Relaxed point defects in Sn2ZrN4 (Imma)

Each is one defect in a periodic cell, named by the atoms that it adds and removes. Nearby atoms may have rearranged, and its site needn't be the most stable one. Unless it was free, the lattice is the bulk crystal's, which may come from another functional.

One interstitial N atom (N49Sn24Zr12, charge -3), loosely relaxed in r2SCAN+rVV10:
85
Lattice="3.2056 -9.6189 -4.5382 -3.2056 -9.6189 4.5382 -6.4111 0 -9.0764" pbc="T T T"
Zr -4.764 -11.24 -11.332
N -3.165 -9.738 -11.27
Zr -4.899 -4.629 -11.131
Sn -3.167 -12.838 -9.051
N -4.668 -11.236 -9.098
N -1.67 -11.226 -9.106
Sn -3.072 -6.485 -9.103
N -4.648 -14.443 -9.01
Sn -3.175 -9.657 -9.037
N -4.648 -8.061 -8.999
N -1.652 -8.065 -8.997
N -4.396 -4.961 -8.978
Sn -6.377 -4.773 -7.968
Sn -6.381 -17.627 -7.89
Sn -6.393 -11.22 -7.899
N -3.165 -15.938 -6.853
N -3.167 -12.944 -6.876
Zr -4.815 -14.436 -6.798
N -3.168 -9.522 -6.834
Zr -7.989 -8.007 -6.799
Zr -4.769 -7.982 -6.811
N -3.133 -6.576 -6.787
N -6.378 -6.515 -6.76
N -3.137 -3.099 -6.795
Zr -4.777 -1.623 -6.807
N -6.378 -15.919 -6.742
N -6.368 -12.915 -6.709
N -6.368 -9.506 -6.742
N 0.033 -9.532 -6.724
Zr -1.556 -8.024 -6.747
N -6.375 -3.082 -6.69
Sn -3.16 -17.649 -5.698
Sn -3.165 -11.251 -5.692
Sn -3.152 -4.841 -5.655
N -4.79 -14.444 -4.611
N -1.54 -14.448 -4.606
Sn -6.379 -9.638 -4.553
N -7.863 -8.026 -4.574
N -4.886 -8.031 -4.583
N -1.436 -8.049 -4.553
Sn -6.318 -12.872 -4.454
N -4.875 -11.231 -4.477
N -1.463 -11.241 -4.464
Sn 0.041 -9.653 -4.519
N 1.512 -8.042 -4.548
Sn -6.377 -6.427 -4.517
N -1.466 -4.857 -4.458
N -4.894 -4.825 -4.475
Sn -0.016 -12.879 -4.448
N -7.818 -11.216 -4.439
N 1.483 -11.224 -4.433
Sn 0.042 -6.419 -4.431
Sn -3.166 -14.47 -3.359
Sn -3.164 -7.988 -3.364
Sn -3.154 -1.611 -3.365
N 0.031 -3.154 -2.773
N -3.171 -12.701 -2.291
N 0.007 -12.719 -2.252
Zr -4.777 -11.158 -2.251
N -6.386 -9.717 -2.334
N 0.049 -9.718 -2.303
N 0.035 -6.293 -2.271
Zr -4.73 -4.817 -2.255
Zr -1.551 -17.668 -2.193
N -3.163 -16.17 -2.184
N 0.007 -16.201 -2.242
Zr -1.555 -11.157 -2.237
N -3.172 -9.709 -2.2
N -3.164 -6.298 -2.202
N -3.179 -3.297 -2.169
Zr -1.445 -4.631 -2.052
Sn 0.026 -14.466 -1.115
Sn 0.034 -8.009 -1.126
Sn 0.038 -1.776 -1.125
N 0.035 -3.801 -0.672
Sn -3.172 -12.929 -0.205
N -4.719 -11.166 -0.111
N -1.625 -11.18 -0.105
Sn -3.264 -6.497 -0.019
N -1.666 -14.471 0.079
Sn -3.165 -9.689 0.085
N -4.681 -8.068 0.092
N -1.694 -8.067 0.083
N -1.942 -4.969 0.1
N -3.164 -9.551 2.283

One interstitial N atom (N49Sn24Zr12, charge +2, atomic moments summing to 0.7 μB), loosely relaxed in r2SCAN+rVV10:
85
Lattice="3.2056 -9.6189 -4.5382 -3.2056 -9.6189 4.5382 -6.4111 0 -9.0764" pbc="T T T"
N -3.293 -9.627 -11.342
N -4.672 -11.182 -9.168
N -1.689 -11.188 -9.223
N -4.667 -4.739 -9.172
N -4.669 -14.387 -9.073
Sn -3.161 -12.785 -9.125
Sn -3.212 -9.588 -9.065
Sn -3.198 -6.347 -9.093
N -4.677 -7.977 -9.039
N -1.738 -7.976 -9.04
Sn -6.428 -17.547 -7.981
Sn -6.416 -11.164 -8.002
Sn -6.368 -4.76 -7.919
N -3.472 -3.047 -7.097
N -3.212 -15.895 -6.866
Zr -4.786 -14.418 -6.875
N -6.407 -12.913 -6.915
N -3.193 -12.909 -6.906
N -3.211 -9.513 -6.872
Zr -4.819 -8.012 -6.852
N -3.197 -6.549 -6.886
Zr -4.962 -1.319 -6.922
N -6.396 -15.877 -6.786
Zr -1.614 -14.4 -6.76
N -6.417 -9.483 -6.794
N 0.006 -9.503 -6.777
Zr -1.588 -8.043 -6.831
N -6.397 -6.494 -6.78
N -6.362 -3.017 -6.788
N -2.765 -3.398 -6.211
Sn -3.212 -17.58 -5.688
Sn -3.205 -11.22 -5.721
Sn -3.157 -5.307 -5.301
Sn -6.445 -12.718 -4.843
N -1.496 -14.408 -4.579
N -4.959 -14.34 -4.628
Sn -0.004 -12.803 -4.562
Sn -6.401 -9.568 -4.591
Sn -0.008 -9.617 -4.559
N -7.898 -7.983 -4.616
N -4.903 -7.982 -4.611
N -1.499 -8.001 -4.601
N 1.478 -8.015 -4.62
Sn -6.427 -6.396 -4.553
N -7.905 -11.169 -4.547
N -4.955 -11.212 -4.497
N -1.501 -11.212 -4.5
N 1.479 -11.206 -4.499
Sn 0.042 -6.435 -4.529
N -4.952 -4.829 -4.46
N -1.386 -4.894 -4.383
Sn -3.247 -14.411 -3.391
Sn -3.198 -8.011 -3.37
Sn -3.215 -1.594 -3.408
Zr -1.611 -17.605 -2.307
N -0.006 -16.122 -2.331
N -0.016 -12.696 -2.33
Zr -1.627 -11.237 -2.295
Zr 1.539 -11.233 -2.273
Zr -4.78 -11.057 -2.282
N -6.425 -9.668 -2.344
N -0.027 -9.734 -2.325
N 0.036 -6.305 -2.301
N -3.194 -3.313 -2.25
N 0.01 -3.297 -2.342
N -3.224 -16.134 -2.241
N -3.27 -12.688 -2.234
N -3.221 -9.716 -2.229
N -3.2 -6.279 -2.242
Zr -1.57 -4.794 -2.189
Sn 0.008 -14.413 -1.18
Sn 0.006 -8.012 -1.161
Sn -0.033 -1.574 -1.202
N -4.689 -11.189 -0.059
N -1.737 -11.203 -0.09
N -1.712 -14.414 0.011
Sn -3.225 -12.816 -0.016
Sn -3.193 -9.605 0.027
N -4.687 -7.999 0.029
N -1.725 -8.004 0.029
Sn -3.208 -6.397 -0.003
N -1.713 -4.788 -0.017
Zr -1.616 -14.447 2.195
N -3.204 -9.47 2.21
Zr -1.608 -7.966 2.24

One interstitial Zr atom (N48Sn24Zr13, charge +4), loosely relaxed in r2SCAN+rVV10:
85
Lattice="3.2056 -9.6189 -4.5382 -3.2056 -9.6189 4.5382 -6.4111 0 -9.0764" pbc="T T T"
Zr -4.702 -11.046 -11.343
N -3.117 -9.662 -11.279
N -4.643 -14.41 -9.292
N -4.655 -4.894 -9.206
N -4.649 -11.16 -9.11
N -1.671 -11.152 -9.098
Sn -3.183 -9.562 -9.06
Zr -6.064 -6.419 -9.081
Sn -3.046 -6.397 -9.077
Sn -3.135 -12.72 -9.004
N -1.644 -8.012 -8.983
N -4.637 -7.911 -8.944
Sn -6.383 -11.173 -7.96
Sn -6.426 -17.596 -7.921
Sn -7.358 -4.606 -7.105
N -3.199 -15.924 -6.876
N -3.169 -12.947 -6.869
N -6.422 -6.501 -6.901
N -3.119 -3.08 -6.872
N -6.351 -15.873 -6.813
Zr -4.765 -14.41 -6.796
Zr -7.918 -14.319 -6.848
N -6.36 -12.911 -6.813
N -3.149 -9.497 -6.795
Zr -8.008 -8.118 -6.807
Zr -4.719 -8.089 -6.764
Zr -1.556 -8.004 -6.82
N -3.137 -6.535 -6.81
Zr -4.723 -1.593 -6.76
N -6.385 -9.508 -6.748
N 0.02 -9.504 -6.732
N -6.33 -2.955 -6.655
Sn -3.175 -17.648 -5.709
Sn -3.184 -11.248 -5.685
Sn -3.228 -4.797 -5.713
N -4.864 -14.396 -4.632
N -1.489 -14.438 -4.614
Sn -0.005 -12.84 -4.597
Sn -6.455 -9.658 -4.555
Sn 0.039 -9.713 -4.602
N -7.919 -8.022 -4.626
N -5.039 -8.008 -4.625
N 1.456 -8.007 -4.57
Sn -6.41 -12.84 -4.525
N -7.88 -11.257 -4.468
N -1.482 -11.266 -4.472
N 1.518 -11.286 -4.479
N -4.906 -11.218 -4.499
Sn -6.449 -6.432 -4.53
Sn -0.029 -6.395 -4.548
N -4.949 -4.821 -4.505
N -1.513 -4.808 -4.462
N -1.446 -8.036 -4.32
Sn -3.416 -7.997 -3.455
Sn -3.184 -14.445 -3.384
Sn -3.178 -1.582 -3.375
N 0.029 -9.855 -2.4
N 0.046 -16.152 -2.315
N 0.183 -12.863 -2.328
Zr -4.728 -11.211 -2.326
N -6.312 -9.719 -2.345
Zr -4.786 -4.837 -2.31
Zr -1.598 -4.738 -2.291
N 0.011 -3.314 -2.342
Zr -1.572 -17.649 -2.232
N -3.178 -16.145 -2.198
N -3.161 -12.746 -2.216
Zr -1.486 -11.427 -2.248
N -3.008 -9.642 -2.194
N -3.155 -6.339 -2.22
N -0.008 -6.328 -2.179
N -3.199 -3.319 -2.234
Sn -1.007 -8.203 -1.98
Sn -0.183 -14.518 -1.069
Sn 0.031 -1.65 -1.129
N -4.703 -11.212 -0.087
N -1.711 -11.225 -0.078
Sn -3.266 -12.801 0.008
Sn -3.228 -9.653 0.029
N -1.66 -7.955 0.013
Sn -3.279 -6.428 0.008
N -1.661 -4.889 -0.01
N -1.827 -14.434 0.081
N -4.696 -8.041 0.074
N -3.198 -9.544 2.226

One interstitial Sn atom (N48Sn25Zr12, charge +4), loosely relaxed in r2SCAN+rVV10:
85
Lattice="3.2056 -9.6189 -4.5382 -3.2056 -9.6189 4.5382 -6.4111 0 -9.0764" pbc="T T T"
N -3.188 -9.747 -11.332
N -4.335 -4.816 -9.271
N -4.768 -14.437 -9.181
N -4.658 -11.228 -9.16
N -1.699 -11.218 -9.162
Sn -3.031 -6.471 -9.169
Sn -3.187 -9.62 -9.087
Sn -3.151 -12.782 -9.028
N -1.661 -8.067 -9.036
N -4.649 -7.984 -9.048
Sn -5.869 -4.822 -8.139
Sn -6.405 -17.644 -7.965
Sn -6.406 -11.23 -7.966
N -3.199 -15.939 -6.872
Zr -4.798 -14.432 -6.895
N -3.199 -12.93 -6.874
N -3.205 -9.482 -6.88
N -3.207 -6.504 -6.905
N -3.207 -3.13 -6.903
N -6.387 -15.921 -6.844
N -6.388 -12.951 -6.843
N -6.392 -9.507 -6.795
Zr -4.776 -8.012 -6.842
Zr -1.6 -7.991 -6.808
N -6.453 -6.403 -6.843
Sn -8.012 -4.815 -6.804
N -6.451 -3.234 -6.843
Zr -4.773 -1.618 -6.843
N 0.002 -9.485 -6.737
Sn -3.179 -17.67 -5.724
Sn -3.179 -11.2 -5.725
Sn -3.218 -4.818 -5.692
N -4.811 -14.434 -4.693
N -1.448 -14.437 -4.585
Sn -6.241 -12.78 -4.632
Sn -0.051 -12.782 -4.588
Sn -6.39 -9.633 -4.551
N -1.542 -8.067 -4.58
N -7.863 -8.026 -4.621
N -4.905 -8.033 -4.623
N 1.446 -7.984 -4.569
N -7.854 -11.268 -4.511
N -4.867 -11.185 -4.498
N -1.504 -11.218 -4.456
N 1.456 -11.228 -4.458
Sn -0.015 -9.621 -4.531
Sn -6.36 -6.471 -4.485
N -4.96 -4.818 -4.495
Sn -0.171 -6.472 -4.447
N -1.599 -4.816 -4.389
Sn -3.194 -14.436 -3.391
Sn -3.23 -8.049 -3.354
Sn -3.23 -1.584 -3.353
Zr -4.808 -11.265 -2.271
Zr 1.605 -11.098 -2.271
N -6.412 -9.768 -2.343
N -0.014 -9.748 -2.286
Zr -4.812 -4.816 -2.269
Zr 1.602 -4.821 -2.271
Zr -1.636 -17.632 -2.239
N -3.2 -16.119 -2.174
N 0.044 -16.024 -2.238
N 0.042 -12.852 -2.24
N -3.201 -12.749 -2.177
Zr -1.635 -11.234 -2.239
N -3.203 -9.768 -2.198
N -3.21 -6.316 -2.208
N -0.022 -6.307 -2.234
Zr -1.605 -4.813 -2.193
N -3.21 -3.317 -2.205
N -0.021 -3.328 -2.236
Sn -0.003 -8.028 -1.113
Sn -0.002 -1.609 -1.114
Sn -0.559 -14.44 -0.962
Sn -3.253 -6.472 -0.056
N -1.76 -11.269 -0.032
N -4.748 -11.186 -0.042
Sn -3.224 -9.634 0.009
Sn -3.374 -12.78 0.09
N -4.708 -8.034 0.082
N -1.75 -8.027 0.08
N -1.643 -4.819 0.104
N -2.076 -14.435 0.191
N -3.223 -9.505 2.253
Zr -1.601 -8.158 2.267

One interstitial Sn atom (N48Sn25Zr12, charge +2), loosely relaxed in r2SCAN+rVV10:
85
Lattice="3.2056 -9.6189 -4.5382 -3.2056 -9.6189 4.5382 -6.4111 0 -9.0764" pbc="T T T"
N -3.192 -9.842 -11.527
Zr -4.963 -11.222 -11.112
Sn -3.23 -6.428 -9.072
N -4.687 -4.799 -9.128
N -4.678 -14.379 -9.025
Sn -3.164 -12.833 -8.97
N -4.589 -11.221 -9.033
N -1.694 -11.221 -8.986
Sn -3.164 -9.609 -8.973
N -4.679 -8.065 -9.026
N -1.749 -8.02 -9.023
Sn -6.372 -1.605 -8.866
Sn -6.411 -17.606 -7.933
Sn -6.411 -4.837 -7.932
Sn -6.268 -11.221 -7.85
N -6.397 -2.98 -6.993
N -3.239 -15.891 -6.873
N -3.24 -6.551 -6.873
N -6.406 -15.933 -6.76
Zr -4.827 -14.427 -6.795
Zr -1.605 -14.438 -6.773
N -3.225 -12.942 -6.816
N -3.225 -9.502 -6.816
Zr -4.826 -8.017 -6.795
Zr -1.606 -8.006 -6.774
N -6.407 -6.512 -6.761
N -6.465 -12.925 -6.706
N -6.465 -9.519 -6.706
N -0.021 -9.499 -6.708
N -3.14 -3.132 -6.747
Zr -4.646 -1.602 -6.541
Sn -3.231 -17.566 -5.675
Sn -3.171 -11.222 -5.678
Sn -3.232 -4.877 -5.676
N -4.924 -14.457 -4.581
N -1.504 -14.411 -4.566
N -7.891 -8.026 -4.59
N -4.923 -7.985 -4.582
N -1.504 -8.032 -4.567
N 1.468 -8.043 -4.569
Sn -6.342 -12.861 -4.462
Sn -0.051 -12.835 -4.484
N -4.837 -11.221 -4.454
Sn -6.341 -9.581 -4.462
Sn -0.052 -9.607 -4.483
Sn -0.01 -6.456 -4.498
Sn -6.435 -6.396 -4.535
N -1.545 -4.915 -4.495
N -4.955 -4.803 -4.484
N -1.538 -11.222 -4.4
N 1.235 -11.22 -4.285
N -7.546 -11.221 -4.164
Sn -3.216 -14.458 -3.38
Sn -3.215 -7.986 -3.381
Sn -3.112 -1.603 -3.285
N -0.05 -3.528 -2.528
N -0.014 -16.105 -2.289
Zr -4.801 -11.222 -2.309
Zr -1.645 -11.221 -2.26
N -0.015 -6.338 -2.289
Zr 1.576 -4.873 -2.264
Zr -1.626 -17.603 -2.244
N -3.249 -16.14 -2.214
N -3.205 -12.727 -2.241
N -0.054 -12.701 -2.207
N -6.345 -9.691 -2.209
N -3.205 -9.716 -2.241
N -0.053 -9.741 -2.208
N -3.249 -6.305 -2.214
Zr -1.627 -4.841 -2.245
N -3.226 -3.325 -2.17
Sn -0.017 -14.437 -1.112
Sn -0.018 -8.006 -1.112
Sn -3.297 -12.999 -0.155
Sn -3.297 -9.445 -0.155
N -1.737 -14.482 0.034
N -4.614 -11.222 -0.001
N -1.737 -7.962 0.035
N -4.75 -7.909 0.044
Sn -3.215 -6.368 0.04
N -1.738 -4.78 -0.031
N -1.771 -11.222 0.178
N -3.255 -9.299 2.01
Sn -2.652 -11.222 2.189
Zr -1.63 -7.953 2.275

N in place of one Zr atom (N49Sn24Zr11, charge +1), loosely relaxed in r2SCAN+rVV10:
84
Lattice="3.2056 -9.6189 -4.5382 -3.2056 -9.6189 4.5382 -6.4111 0 -9.0764" pbc="T T T"
N -3.204 -9.689 -11.214
N -4.733 -11.245 -9.154
N -4.732 -4.788 -9.153
Sn -3.264 -12.842 -9.102
N -1.779 -11.238 -9.149
N -4.734 -14.443 -9.028
N -4.616 -8.016 -8.966
Sn -3.232 -9.665 -8.946
Sn -3.233 -6.367 -8.944
N -1.406 -8.019 -8.803
Sn -6.394 -17.635 -7.883
Sn -6.413 -11.232 -7.904
Sn -6.409 -4.796 -7.902
N -0.676 -8.015 -7.638
N -0.192 -9.153 -7.096
N -3.208 -15.913 -6.87
N -3.24 -12.972 -6.853
N -3.264 -9.619 -6.861
Zr -7.84 -8.014 -6.873
N -3.264 -6.412 -6.859
N -3.239 -3.06 -6.852
Zr -4.825 -14.448 -6.815
Zr -1.606 -14.393 -6.841
N -6.442 -12.962 -6.777
N -6.404 -9.521 -6.754
N -6.404 -6.508 -6.754
N -6.44 -3.065 -6.778
Zr -4.819 -1.582 -6.815
N -6.41 -15.964 -6.673
Zr -4.514 -8.016 -6.65
Sn -3.235 -11.252 -5.7
Sn -3.234 -4.78 -5.7
N -4.986 -14.413 -4.611
N -1.51 -14.43 -4.591
Sn -6.47 -12.809 -4.563
Sn -6.433 -9.618 -4.564
N -7.923 -8.015 -4.608
N 1.441 -8.015 -4.578
Sn -6.433 -6.412 -4.564
Sn -0.024 -12.79 -4.539
N -7.939 -11.208 -4.49
N -4.963 -11.242 -4.488
N -1.507 -11.209 -4.494
N 1.408 -11.128 -4.545
Sn -0.138 -9.551 -4.458
N -4.938 -8.016 -4.531
N -1.508 -8.015 -4.495
Sn -0.138 -6.48 -4.45
N -4.962 -4.788 -4.488
N -1.507 -4.822 -4.492
Sn -3.271 -14.437 -3.487
Sn -3.269 -1.593 -3.488
Sn -3.192 -8.015 -3.336
N -3.397 -16.499 -2.558
N -0.029 -16.123 -2.33
N -0.003 -12.7 -2.328
Zr -4.814 -11.257 -2.303
Zr 1.6 -11.178 -2.278
N -6.412 -9.735 -2.334
N -0.027 -9.735 -2.271
N -0.026 -6.296 -2.266
Zr 1.602 -4.851 -2.276
N -0.003 -3.332 -2.327
N -3.226 -12.783 -2.237
Zr -1.605 -11.244 -2.227
N -3.223 -9.763 -2.21
N -3.223 -6.27 -2.208
Zr -1.607 -4.787 -2.224
N -3.225 -3.248 -2.239
Zr -1.421 -17.635 -2.133
Sn -6.209 -8.016 -1.263
Sn -0.027 -14.415 -1.168
Sn -0.025 -1.616 -1.169
Sn 0.056 -8.017 -1.106
N -4.714 -11.218 -0.055
N -1.797 -14.521 -0.003
Sn -3.23 -12.86 0
N -1.739 -11.254 -0.044
Sn -3.203 -9.628 -0.003
N -1.698 -8.015 0.05
Sn -3.203 -6.402 -0.001
N -1.737 -4.775 -0.041
N -4.62 -8.015 0.056
N -3.233 -9.526 2.207

N in place of one Zr atom (N49Sn24Zr11, charge -1), loosely relaxed in r2SCAN+rVV10:
84
Lattice="3.2056 -9.6189 -4.5382 -3.2056 -9.6189 4.5382 -6.4111 0 -9.0764" pbc="T T T"
N -3.202 -9.733 -11.346
N -1.675 -11.273 -9.163
N -1.747 -8.028 -9.217
Sn -3.146 -6.494 -9.242
N -4.681 -14.443 -9.079
Sn -3.194 -12.835 -9.13
N -4.647 -11.212 -9.141
N -4.644 -4.867 -9.113
Sn -3.064 -9.633 -8.959
N -4.65 -8.011 -8.98
Sn -6.432 -17.648 -7.974
Sn -6.37 -11.194 -7.925
Sn -6.387 -4.829 -7.9
N -6.434 -15.904 -6.858
N -3.206 -15.923 -6.901
Zr -4.805 -14.424 -6.898
N -3.198 -12.978 -6.898
N -3.309 -9.65 -6.853
N -3.205 -3.079 -6.882
N -6.41 -12.932 -6.786
N 0.104 -9.65 -6.759
N -6.398 -9.478 -6.769
Zr -4.623 -8.135 -6.782
Zr -8.012 -7.96 -6.808
N -1.603 -7.147 -6.801
N -6.333 -6.543 -6.753
N -2.793 -6.522 -6.804
N -6.407 -3.089 -6.787
Zr -4.827 -1.57 -6.848
Sn -3.22 -17.646 -5.74
Sn -3.21 -11.283 -5.702
Sn -3.129 -4.722 -5.657
N -4.947 -14.431 -4.667
Sn -0.145 -9.63 -4.652
N -1.532 -14.437 -4.567
Sn -6.402 -9.636 -4.58
N -7.89 -8.025 -4.606
N -4.888 -8.019 -4.593
N 1.441 -8.009 -4.635
Sn -6.37 -6.435 -4.573
Sn -6.419 -12.846 -4.547
Sn -0.013 -12.834 -4.485
N -4.929 -11.265 -4.489
N -1.533 -11.274 -4.452
N -7.902 -11.237 -4.518
N 1.439 -11.212 -4.474
N -4.883 -4.818 -4.508
N -1.465 -8.024 -4.406
Sn -0.062 -6.494 -4.372
N -1.469 -4.812 -4.413
Sn -3.289 -14.339 -3.421
Sn -3.204 -1.664 -3.373
Sn -3.192 -8.026 -3.336
N -6.399 -9.737 -2.366
Zr -1.784 -17.758 -2.293
N -0.079 -16.161 -2.325
N -3.623 -16.14 -2.274
N -0.008 -12.709 -2.289
Zr -4.81 -11.204 -2.27
Zr 1.601 -11.153 -2.269
N -0.008 -9.732 -2.274
Zr -4.811 -4.835 -2.266
N -0.006 -3.313 -2.292
N -3.208 -12.698 -2.195
Zr -1.588 -11.191 -2.23
N -3.22 -9.737 -2.174
N -3.21 -6.303 -2.176
N 0.018 -6.286 -2.219
Zr -1.611 -4.805 -2.182
N -3.218 -3.36 -2.18
Sn -0.027 -14.449 -1.175
Sn -0.046 -1.576 -1.153
Sn 0.018 -8.031 -1.104
N -4.69 -11.264 -0.051
N -1.771 -14.486 0.035
Sn -3.201 -12.846 0.009
N -1.717 -11.237 -0.022
Sn -3.217 -9.636 0.039
Sn -3.249 -6.433 0.036
N -1.732 -4.824 0.002
N -4.73 -8.018 0.056
N -1.73 -8.025 0.068
N -3.221 -9.477 2.23
Zr -1.606 -14.387 2.271

N in place of one Zr atom (N49Sn24Zr11, charge +2, atomic moments summing to 0.7 μB), loosely relaxed in r2SCAN+rVV10:
84
Lattice="3.2056 -9.6189 -4.5382 -3.2056 -9.6189 4.5382 -6.4111 0 -9.0764" pbc="T T T"
N -3.2 -9.691 -11.226
N -1.779 -11.23 -9.153
Sn -3.257 -12.835 -9.099
N -4.714 -11.226 -9.138
N -4.716 -4.804 -9.14
N -4.728 -14.439 -9.033
Sn -3.216 -9.649 -8.998
N -4.609 -8.016 -8.962
Sn -3.217 -6.38 -8.994
N -1.435 -8.017 -8.81
Sn -6.395 -17.635 -7.894
Sn -6.41 -11.233 -7.907
Sn -6.408 -4.795 -7.906
N -0.704 -8.016 -7.641
N -0.228 -9.152 -7.098
N -3.207 -15.911 -6.874
N -3.234 -12.961 -6.852
N -3.275 -9.624 -6.858
Zr -7.855 -8.016 -6.869
N -3.274 -6.409 -6.859
N -3.234 -3.072 -6.853
Zr -4.82 -14.439 -6.827
N -6.438 -12.961 -6.777
N -6.385 -9.515 -6.761
N -6.39 -6.514 -6.761
N -6.438 -3.066 -6.777
Zr -4.814 -1.592 -6.827
N -6.405 -15.961 -6.685
Zr -4.574 -8.007 -6.665
Sn -3.22 -11.283 -5.66
Sn -3.219 -4.754 -5.665
N -4.984 -14.42 -4.614
N -1.511 -14.428 -4.587
Sn -6.464 -12.815 -4.561
Sn -6.432 -9.619 -4.56
N -7.918 -8.015 -4.609
N 1.437 -8.015 -4.581
Sn -6.433 -6.41 -4.56
Sn -0.02 -12.792 -4.535
N -7.932 -11.21 -4.496
N -4.959 -11.242 -4.49
N -1.497 -11.207 -4.491
N 1.41 -11.129 -4.538
N -4.93 -8.015 -4.544
N -1.513 -8.017 -4.512
N -4.958 -4.789 -4.49
N -1.498 -4.825 -4.49
Sn -0.132 -9.548 -4.441
Sn -0.134 -6.484 -4.441
Sn -3.272 -14.434 -3.485
Sn -3.271 -1.597 -3.488
Sn -3.187 -8.016 -3.335
N -3.432 -16.502 -2.561
N -0.032 -16.131 -2.326
N -0.001 -12.703 -2.321
Zr -4.812 -11.252 -2.295
Zr 1.595 -11.187 -2.281
N -6.411 -9.736 -2.337
N -0.023 -9.733 -2.264
N -0.023 -6.296 -2.264
Zr -4.808 -4.78 -2.295
Zr 1.599 -4.843 -2.282
N -0.001 -3.33 -2.322
N -3.224 -12.78 -2.237
Zr -1.6 -11.246 -2.213
N -3.222 -9.764 -2.208
N -3.222 -6.27 -2.207
Zr -1.604 -4.785 -2.213
N -3.224 -3.25 -2.238
Zr -1.437 -17.635 -2.14
Sn -6.209 -8.014 -1.27
Sn -0.028 -14.42 -1.165
Sn -0.027 -1.613 -1.167
Sn 0.047 -8.015 -1.106
N -4.715 -11.221 -0.05
N -1.797 -14.522 0
Sn -3.226 -12.858 0.002
N -1.738 -11.252 -0.036
Sn -3.206 -9.627 -0.001
Sn -3.206 -6.403 0
N -1.736 -4.778 -0.035
N -4.631 -8.016 0.059
N -1.702 -8.015 0.055
N -3.237 -9.519 2.212

N in place of one Sn atom (N49Sn23Zr12, charge +1), loosely relaxed in r2SCAN+rVV10:
84
Lattice="3.2056 -9.6189 -4.5382 -3.2056 -9.6189 4.5382 -6.4111 0 -9.0764" pbc="T T T"
N -3.195 -8.032 -11.625
N -3.198 -9.217 -11.546
N -4.648 -11.206 -9.179
N -1.753 -11.2 -9.184
N -4.649 -4.826 -9.18
Sn -3.2 -12.838 -9.135
N -4.707 -14.42 -9.025
N -4.639 -8.015 -9.022
N -1.762 -8.015 -9.02
Sn -3.201 -9.639 -8.893
Sn -3.201 -6.391 -8.892
Sn -6.421 -11.227 -7.961
Sn -6.422 -4.804 -7.961
N -6.404 -16.47 -7.026
N -3.221 -12.93 -6.861
N -3.222 -3.097 -6.861
N -3.234 -15.904 -6.835
Zr -4.711 -14.337 -6.833
N -6.404 -12.975 -6.797
N -6.37 -9.547 -6.81
N -3.204 -9.508 -6.802
N -0.041 -9.532 -6.804
N -6.372 -6.484 -6.808
N -3.205 -6.52 -6.803
N -6.403 -3.056 -6.796
Zr -4.715 -1.688 -6.832
Zr -8.035 -8.016 -6.713
Zr -4.856 -8.014 -6.744
Zr -1.556 -8.014 -6.735
Sn -3.215 -17.634 -5.673
Sn -3.2 -11.215 -5.664
Sn -3.201 -4.813 -5.665
N -7.719 -8.016 -4.71
N 1.315 -8.016 -4.706
N -4.959 -14.449 -4.647
N -1.481 -14.407 -4.61
Sn -6.406 -12.811 -4.595
Sn -0.008 -12.813 -4.587
N -4.875 -8.014 -4.582
N -1.534 -8.014 -4.57
N -7.911 -11.231 -4.486
N -4.94 -11.234 -4.49
N -1.473 -11.224 -4.485
N 1.494 -11.219 -4.481
Sn -6.413 -9.605 -4.549
Sn 0.006 -9.6 -4.538
Sn -6.416 -6.426 -4.548
Sn 0.007 -6.43 -4.538
N -4.94 -4.798 -4.49
N -1.473 -4.807 -4.485
Sn -3.201 -14.439 -3.413
Sn -3.206 -8.016 -3.371
Sn -3.201 -1.592 -3.411
N -3.244 -16.117 -2.265
N 0.001 -16.131 -2.341
N -3.214 -12.712 -2.263
N 0.016 -12.715 -2.305
Zr 1.5 -11.319 -2.284
Zr -4.786 -11.179 -2.27
Zr -1.627 -11.192 -2.275
N -6.437 -9.745 -2.297
N 0.028 -9.75 -2.288
N 0.028 -6.281 -2.288
Zr -4.786 -4.853 -2.27
Zr -1.629 -4.841 -2.275
Zr 1.497 -4.708 -2.283
N -3.215 -3.32 -2.264
N 0.014 -3.315 -2.304
Zr -1.587 -17.635 -2.169
N -3.203 -9.736 -2.229
N -3.205 -6.296 -2.229
Sn -0.011 -14.469 -1.143
Sn 0.018 -8.016 -1.133
Sn -0.009 -1.56 -1.143
N -4.687 -11.243 -0.071
N -1.734 -11.247 -0.072
N -1.734 -4.783 -0.072
Sn -3.214 -12.836 -0.049
Sn -3.203 -9.602 0.02
N -4.689 -8.015 0.03
N -1.716 -8.016 0.03
Sn -3.203 -6.428 0.022
N -1.711 -14.43 0.06
N -3.204 -9.519 2.195
